Relaxed crystal structures

CsMnHP3O10 (C2), relaxed in r2SCAN+U:
{"group": "C2", "cell": {"a": 8.998, "b": 8.678, "c": 6.55, "beta": 113.45}, "sites": [["Cs", "2a", 0, 0, 0], ["Mn", "2b", 0, 0.6668, 0.5], ["H", "2b", 0, 0.2515, 0.5], ["P", "2a", 0, 0.5673, 0], ["P", "4c", 0.177, 0.3833, 0.3931], ["O", "4c", 0.0532, 0.2561, 0.359], ["O", "4c", 0.0653, 0.6551, 0.8584], ["O", "4c", 0.1414, 0.4525, 0.1494], ["O", "4c", 0.1492, 0.8311, 0.5204], ["O", "4c", 0.1634, 0.5136, 0.5409]]}

MgMnO2(OH)2 (Fdd2), relaxed in PBE+U:
{"group": "Fdd2", "cell": {"a": 9.841, "b": 8.665, "c": 6.064}, "sites": [["Mn", "8a", 0, 0, 0], ["Mg", "8a", 0, 0, 0.4991], ["O", "16b", 0.1699, 0.1236, 0.0107], ["O", "16b", 0.1808, 0.1194, 0.4831], ["H", "16b", 0.2422, 0.0238, 0.4874]]}

ZnMnO2 (Pna21), relaxed in PBE+U:
{"group": "Pna2_1", "cell": {"a": 5.79, "b": 6.727, "c": 5.395}, "sites": [["Zn", "4a", 0.0791, 0.1253, 0], ["Mn", "4a", 0.085, 0.6243, -0.0007], ["O", "4a", 0.076, 0.1185, 0.3713], ["O", "4a", 0.091, 0.6318, 0.3874]]}

Mn2FeO5(OH) (P21), relaxed in r2SCAN+U:
{"group": "P2_1", "cell": {"a": 4.324, "b": 4.649, "c": 8.775, "beta": 89.83}, "sites": [["Fe", "2a", 0.2723, 0, 0.9071], ["Mn", "2a", 0.2547, 0.9846, 0.2616], ["Mn", "2a", 0.2467, 0.9875, 0.5825], ["O", "2a", 0.5158, 0.3457, 0.9088], ["O", "2a", 0.9973, 0.6379, 0.908], ["O", "2a", 0.5177, 0.3131, 0.2613], ["O", "2a", 0.9801, 0.6634, 0.2592], ["O", "2a", 0.5271, 0.3165, 0.5802], ["O", "2a", 0.9727, 0.6582, 0.5793], ["H", "2a", 0.1877, 0.5144, 0.9049]]}

MnCrO2(OH)2 (Cc), relaxed in PBE+U:
{"group": "Cc", "cell": {"a": 5.932, "b": 8.845, "c": 5.907, "beta": 120.18}, "sites": [["Mn", "4a", 0, 0.1346, 0], ["Cr", "4a", 0.4994, 0.1332, 0.0002], ["O", "4a", 0.1892, 0.2466, 0.3707], ["O", "4a", 0.6725, 0.242, 0.3507], ["O", "4a", 0.8163, -0.0005, 0.6252], ["O", "4a", 0.319, 0.0062, 0.6431], ["H", "4a", 0.7579, 0.0961, 0.5096], ["H", "4a", 0.2614, 0.102, 0.5244]]}

MnTeO4 (I41md), relaxed in PBE+U:
{"group": "I4_1md", "cell": {"a": 6.708, "c": 6.537}, "sites": [["Mn", "4a", 0, 0, 0], ["Te", "4a", 0, 0, 0.526], ["O", "8b", 0, 0.3035, 0.9935], ["O", "8b", 0, 0.305, 0.5259]]}
